Relaxed structures: P-3m1 Ag2F(10-10) on R3m CsGeI3(11-20)

6 cells of Ag2F(10-10) on 2 of CsGeI3(11-20), with [1-210] along [1-10-1]; the film is strained by +1.2% and −1.7% in the plane and +0.7% along its normal. The learned potential PET-MAD placed the film on the substrate, for up to three pairs of terminations. DFT then relaxed up to 6 Å on each side of the interface, with the rest of the substrate held and the rest of the film rigid, and the same atoms of each slab alone.

The interface (60 Ag, 12 Cs, 30 F, 12 Ge and 36 I atoms), relaxed in r2SCAN+rVV10:
150
Lattice="5.9553 0 0 0.4661 17.0018 0 0 0 51.2" pbc="T T F"
I 3.173 2.799 6.628
I 3.406 11.3 6.628
Ge 3.184 0.594 8.219
Ge 3.417 9.095 8.219
I 5.899 0.033 8.304
I 6.132 8.534 8.304
Cs 0.163 4.217 8.783
Cs 0.396 12.718 8.783
I 3.145 6.309 10.534
I 3.378 14.809 10.534
I 3.036 1.965 10.599
I 3.269 10.466 10.599
I 6.019 4.215 12.64
Ge 3.276 4.501 12.64
Cs 6.187 8.499 12.64
I 6.252 12.716 12.64
Ge 3.51 13.002 12.64
Cs 6.42 16.999 12.64
I 3.01 2.07 14.744
I 3.126 6.321 14.706
I 3.243 10.571 14.744
I 3.359 14.822 14.706
Ge 3.16 0.25 16.81
Cs 6.07 4.248 16.81
I 6.135 8.465 16.81
Ge 3.393 8.751 16.81
Cs 6.303 12.749 16.81
I 6.369 16.966 16.81
I 3.01 2.07 18.875
I 3.126 6.321 18.913
I 3.243 10.571 18.875
I 3.359 14.822 18.913
I 6.019 4.215 20.979
Ge 3.276 4.501 20.979
Cs 6.187 8.499 20.979
I 6.252 12.716 20.979
Ge 3.51 13.002 20.979
Cs 6.42 16.999 20.979
I 3.126 6.321 23.045
I 3.359 14.822 23.045
I 3.01 2.07 23.083
I 3.243 10.571 23.083
Ge 3.16 0.25 25.149
Cs 6.07 4.248 25.149
I 6.135 8.465 25.149
Ge 3.393 8.751 25.149
Cs 6.303 12.749 25.149
I 6.369 16.966 25.149
I 3.349 14.749 27.04
I 3.244 10.715 27.057
I 3.067 2.147 27.232
I 3.212 6.386 27.884
Cs 6.183 8.606 29.118
Ge 3.534 13.01 29.186
I 6.257 12.791 29.348
Cs 0.055 0.445 29.487
I 5.98 4.267 30.307
Ge 3.516 5.591 30.658
I 3.256 10.199 30.783
I 3.485 15.389 30.857
F 4.338 7.093 31.176
F 0.106 0.875 32.608
Ag 1.948 4.676 32.789
Ag 4.682 4.407 32.922
Ag 4.916 10.18 33.002
Ag 1.759 10.144 33.059
Ag 5.13 15.909 33.077
Ag 1.901 15.97 33.104
F 0.408 12.056 33.321
F 3.1 0.677 33.51
F 0.315 6.25 33.47
F 3.394 11.938 33.779
Ag 1.591 2.243 34.182
Ag 4.738 2.085 34.361
Ag 1.845 7.79 34.441
Ag 4.774 7.807 34.38
Ag 1.906 13.544 34.405
Ag 4.949 13.53 34.438
Ag 0.243 4.34 35.298
Ag 3.206 4.26 35.281
Ag 0.346 9.956 35.423
Ag 3.348 9.98 35.386
Ag 3.48 15.67 35.424
Ag 0.509 15.654 35.474
F 1.571 0.462 36.104
F 1.751 6.041 36.144
F 4.732 6.043 36.115
F 4.554 0.416 36.183
F 1.867 11.702 36.225
F 4.888 11.718 36.239
Ag 0.143 2.125 36.99
Ag 3.099 2.089 37.008
Ag 3.285 7.749 37.027
Ag 3.409 13.412 37.017
Ag 0.291 7.732 37.066
Ag 0.448 13.407 37.079
Ag 1.678 4.26 37.912
Ag 4.62 4.254 37.9
Ag 1.817 9.916 37.942
Ag 4.801 9.922 37.947
Ag 1.974 15.597 37.944
Ag 4.942 15.585 37.951
F 0.052 0.328 38.782
F 3.03 0.328 38.782
F 0.208 5.995 38.782
F 3.185 5.995 38.782
F 0.363 11.662 38.782
F 3.341 11.662 38.782
Ag 1.595 2.047 39.644
Ag 4.572 2.047 39.644
Ag 1.75 7.714 39.644
Ag 4.728 7.714 39.644
Ag 1.905 13.382 39.644
Ag 4.883 13.382 39.644
Ag 0.144 4.25 40.516
Ag 3.121 4.25 40.516
Ag 0.299 9.917 40.516
Ag 3.277 9.917 40.516
Ag 0.454 15.584 40.516
Ag 3.432 15.584 40.516
F 1.507 0.116 41.597
F 4.485 0.116 41.597
F 1.663 5.784 41.597
F 4.64 5.784 41.597
F 1.818 11.451 41.597
F 4.796 11.451 41.597
Ag 0.084 1.98 42.097
Ag 3.062 1.98 42.097
Ag 0.239 7.647 42.097
Ag 3.217 7.647 42.097
Ag 0.395 13.314 42.097
Ag 3.372 13.314 42.097
Ag 1.626 3.969 43.355
Ag 4.604 3.969 43.355
Ag 1.782 9.636 43.355
Ag 4.759 9.636 43.355
Ag 1.937 15.304 43.355
Ag 4.915 15.304 43.355
Ag 1.542 1.457 44.409
Ag 4.519 1.457 44.409
Ag 1.697 7.124 44.409
Ag 4.675 7.124 44.409
Ag 1.852 12.791 44.409
Ag 4.83 12.791 44.409
F 0.186 5.351 44.565
F 3.164 5.351 44.565
F 0.341 11.018 44.565
F 3.319 11.018 44.565
F 0.497 16.685 44.565
F 3.474 16.685 44.565

The strained slab of P-3m1 Ag2F(10-10) alone (60 Ag and 30 F atoms), relaxed in r2SCAN+rVV10:
90
Lattice="5.9553 0 0 0.4661 17.0018 0 0 0 25.6" pbc="T T F"
F 0.152 1.047 7.014
F 3.129 1.049 7.011
F 0.307 6.715 7.016
F 3.284 6.717 7.016
F 0.463 12.383 7.013
F 3.44 12.38 7.013
Ag 1.778 4.943 7.205
Ag 4.754 4.944 7.204
Ag 1.932 10.609 7.204
Ag 4.912 10.609 7.204
Ag 2.09 16.278 7.203
Ag 5.064 16.278 7.203
Ag 1.687 2.427 8.23
Ag 4.664 2.427 8.227
Ag 1.841 8.094 8.233
Ag 4.82 8.095 8.232
Ag 1.998 13.762 8.228
Ag 4.974 13.762 8.227
Ag 0.252 4.407 9.501
Ag 3.231 4.407 9.502
Ag 0.408 10.076 9.503
Ag 3.386 10.076 9.502
Ag 0.563 15.742 9.5
Ag 3.541 15.742 9.501
F 1.635 0.608 10.006
F 4.614 0.609 10.005
F 1.791 6.274 10.008
F 4.769 6.276 10.007
F 1.947 11.945 10.005
F 4.924 11.944 10.005
Ag 0.181 2.146 11.052
Ag 3.159 2.146 11.051
Ag 0.337 7.814 11.051
Ag 3.314 7.814 11.051
Ag 0.492 13.481 11.051
Ag 3.47 13.481 11.052
Ag 1.712 4.309 11.964
Ag 4.69 4.308 11.965
Ag 1.868 9.976 11.965
Ag 4.846 9.976 11.965
Ag 2.023 15.643 11.964
Ag 5.001 15.643 11.964
F 0.108 0.369 12.8
F 3.085 0.369 12.8
F 0.263 6.037 12.8
F 3.241 6.037 12.8
F 0.418 11.704 12.8
F 3.396 11.704 12.8
Ag 1.65 2.089 13.662
Ag 4.628 2.089 13.662
Ag 1.805 7.756 13.662
Ag 4.783 7.756 13.662
Ag 1.961 13.424 13.662
Ag 4.938 13.424 13.662
Ag 0.199 4.292 14.535
Ag 3.177 4.292 14.535
Ag 0.354 9.959 14.535
Ag 3.332 9.959 14.535
Ag 0.51 15.626 14.535
Ag 3.487 15.626 14.535
F 1.562 0.158 15.616
F 4.54 0.158 15.616
F 1.718 5.826 15.616
F 4.696 5.826 15.616
F 1.873 11.493 15.616
F 4.851 11.493 15.616
Ag 0.139 2.022 16.116
Ag 3.117 2.022 16.116
Ag 0.295 7.689 16.116
Ag 3.272 7.689 16.116
Ag 0.45 13.356 16.116
Ag 3.428 13.356 16.116
Ag 1.682 4.011 17.374
Ag 4.659 4.011 17.374
Ag 1.837 9.678 17.374
Ag 4.815 9.678 17.374
Ag 1.993 15.346 17.374
Ag 4.97 15.346 17.374
Ag 1.597 1.499 18.428
Ag 4.574 1.499 18.428
Ag 1.752 7.166 18.428
Ag 4.73 7.166 18.428
Ag 1.908 12.833 18.428
Ag 4.885 12.833 18.428
F 0.241 5.393 18.584
F 3.219 5.393 18.584
F 0.397 11.06 18.584
F 3.374 11.06 18.584
F 0.552 16.727 18.584
F 3.53 16.727 18.584
